Relaxed structures: Cmc21 Rb2Se3(010) on Cmc21 Bi2SiO5(100)

1 cell of Rb2Se3(010) on 2 of Bi2SiO5(100), with [001] along [01-1]; the film is strained by −1.4% and −4.3% in the plane and +2.6% along its normal. The learned potential PET-MAD placed the film on the substrate, for up to three pairs of terminations. DFT then relaxed up to 6 Å on each side of the interface, with the rest of the substrate held and the rest of the film rigid, and the same atoms of each slab alone.

The interface (24 Bi, 60 O, 20 Rb, 30 Se and 12 Si atoms), relaxed in r2SCAN+rVV10:
146
Lattice="5.3101 5.467 0 -5.3101 5.467 0 0 0 64" pbc="T T F"
O -3.634 4.925 6.78
O 1.677 4.925 6.78
O -0.978 6.012 6.779
O 4.332 6.012 6.779
Bi -0.081 4.471 7.767
Bi -2.734 6.464 7.768
Bi 2.576 6.464 7.768
Bi -0.081 9.938 7.767
O 0.497 0.622 9.204
O -2.156 4.852 9.206
O 3.154 4.851 9.206
O 0.497 6.089 9.204
O -1.17 2.574 10.11
O 1.484 2.9 10.11
O -1.17 8.041 10.11
O 1.484 8.367 10.11
Si 0.269 1.761 10.322
Si -2.386 3.71 10.322
Si 2.924 3.71 10.322
Si 0.269 7.228 10.322
O 0.339 1.185 11.828
O -2.316 4.289 11.826
O 2.995 4.289 11.826
O 0.339 6.652 11.828
Bi 0.021 4.256 12.841
Bi -2.634 6.678 12.841
Bi 2.676 6.678 12.841
Bi 0.021 9.723 12.841
O 1.451 2.681 14.135
O -1.204 2.786 14.135
O -3.86 5.415 14.124
O 1.451 5.415 14.124
O -1.204 5.519 14.124
O 4.106 5.519 14.124
O 1.451 8.148 14.135
O -1.204 8.253 14.135
Bi 0.021 1.523 15.418
Bi -2.634 3.944 15.418
Bi 2.676 3.944 15.418
Bi 0.021 6.99 15.418
O 0.392 3.684 16.524
O -2.263 7.25 16.524
O 3.047 7.25 16.524
O 0.392 9.151 16.524
Si 0.284 4.488 17.913
O -1.133 5.337 17.913
O 4.177 5.337 17.913
O -3.788 5.597 17.913
O 1.522 5.597 17.913
Si -2.372 6.446 17.913
Si 2.939 6.446 17.913
Si 0.284 9.955 17.913
O 0.392 3.684 19.302
O -2.263 7.25 19.302
O 3.047 7.25 19.302
O 0.392 9.151 19.302
Bi 0.021 1.523 20.408
Bi -2.634 3.944 20.408
Bi 2.676 3.944 20.408
Bi 0.021 6.99 20.408
O 1.451 2.681 21.691
O -1.204 2.786 21.691
O -3.86 5.415 21.703
O 1.451 5.415 21.703
O -1.204 5.519 21.703
O 4.106 5.519 21.703
O 1.451 8.148 21.691
O -1.204 8.253 21.691
Bi 0.021 4.256 22.985
Bi -2.634 6.678 22.985
Bi 2.676 6.678 22.985
Bi 0.021 9.723 22.985
O 0.391 1.065 23.993
O 3.014 4.453 24.026
O 0.288 6.507 23.971
O -2.297 4.464 24.227
Si 0.32 1.755 25.446
Si 0.233 7.2 25.419
Si 2.944 3.76 25.483
O -1.093 2.551 25.589
O 1.558 2.846 25.569
Si -2.383 3.564 25.556
O 1.579 8.102 25.563
O -1.088 8.17 25.557
O 0.081 6.143 26.639
O 0.523 0.697 26.651
O 2.947 4.747 26.749
O -2.407 4.302 26.999
Bi -2.287 6.235 27.829
Bi 1.019 4.933 28.09
Bi 4.87 5.649 28.465
O -0.637 2.211 28.951
O 1.967 6.475 29.096
O -0.944 5.314 29.155
O -3.776 5.73 29.229
Bi -2.525 3.001 29.34
Rb 1.049 2.298 31.238
Rb -0.23 6.632 31.459
Se 2.958 7.859 32.127
Se -0.064 10.121 32.196
Se -3.054 4.614 32.732
Se 2.388 4.368 33.719
Se -2.563 7.537 34.244
Se 0.109 4.806 34.303
Rb -0.566 1.382 34.919
Rb 0.662 8.161 35.073
Rb -2.009 5.378 36.923
Rb 2.079 4.136 37.091
Se 2.772 7.52 37.799
Se 0.057 10.302 37.812
Se -0.246 1.683 38.335
Se -0.248 7.15 39.251
Se 0.058 4.838 39.773
Se -2.542 7.525 39.782
Rb -3.23 4.136 40.494
Rb 3.303 5.382 40.657
Rb 0.646 2.644 42.476
Rb -0.577 6.869 42.643
Se 2.712 7.568 43.364
Se 0.117 10.254 43.352
Se -2.901 4.417 43.888
Se 2.407 4.417 44.803
Se 0.113 4.792 45.334
Se -2.597 7.571 45.326
Rb -0.575 1.402 46.047
Rb 0.648 8.115 46.209
Rb -2.009 5.378 48.028
Rb 2.079 4.136 48.196
Se 2.772 7.52 48.904
Se 0.057 10.302 48.917
Se -0.246 1.683 49.44
Se -0.248 7.15 50.355
Se 0.058 4.838 50.878
Se -2.542 7.525 50.886
Rb -3.23 4.136 51.599
Rb 3.303 5.382 51.762
Rb 0.677 2.67 53.59
Rb -0.585 6.841 53.725
Se 2.727 7.572 54.477
Se 0.076 10.255 54.485
Se -2.917 4.427 54.992
Se 2.347 4.397 56.017
Se 0.046 4.785 56.506
Se -2.591 7.548 56.462
Rb -0.489 1.485 57.089
Rb 0.586 8.019 57.17

The strained slab of Cmc21 Rb2Se3(010) alone (20 Rb and 30 Se atoms), relaxed in r2SCAN+rVV10:
50
Lattice="5.3101 5.467 0 -5.3101 5.467 0 0 0 40.32" pbc="T T F"
Rb 0.558 2.572 7.367
Rb -0.538 6.956 7.425
Se 2.673 7.561 8.037
Se 0.004 10.249 8.008
Se -2.991 4.417 8.477
Se 2.374 4.448 9.537
Se 0.047 4.791 10.025
Se -2.622 7.589 10.038
Rb -0.625 1.382 10.771
Rb 0.653 8.16 10.888
Rb -2.047 5.391 12.739
Rb 2.04 4.149 12.907
Se 2.734 7.534 13.615
Se 0.019 10.315 13.628
Se -0.284 1.697 14.151
Se -0.287 7.164 15.066
Se 0.019 4.851 15.589
Se -2.58 7.539 15.597
Rb -3.269 4.149 16.31
Rb 3.265 5.395 16.473
Rb 0.608 2.658 18.292
Rb -0.615 6.883 18.459
Se 2.674 7.582 19.18
Se 0.079 10.267 19.168
Se -2.939 4.43 19.704
Se 2.368 4.43 20.619
Se 0.075 4.805 21.15
Se -2.636 7.585 21.142
Rb -0.614 1.416 21.862
Rb 0.61 8.129 22.025
Rb -2.047 5.391 23.844
Rb 2.04 4.149 24.011
Se 2.734 7.534 24.72
Se 0.019 10.315 24.733
Se -0.284 1.697 25.256
Se -0.287 7.164 26.171
Se 0.019 4.851 26.694
Se -2.58 7.539 26.702
Rb -3.269 4.149 27.415
Rb 3.265 5.395 27.578
Rb 0.638 2.683 29.406
Rb -0.623 6.854 29.54
Se 2.688 7.586 30.293
Se 0.038 10.269 30.301
Se -2.956 4.44 30.808
Se 2.309 4.411 31.833
Se 0.007 4.799 32.322
Se -2.629 7.562 32.277
Rb -0.528 1.499 32.904
Rb 0.548 8.032 32.986
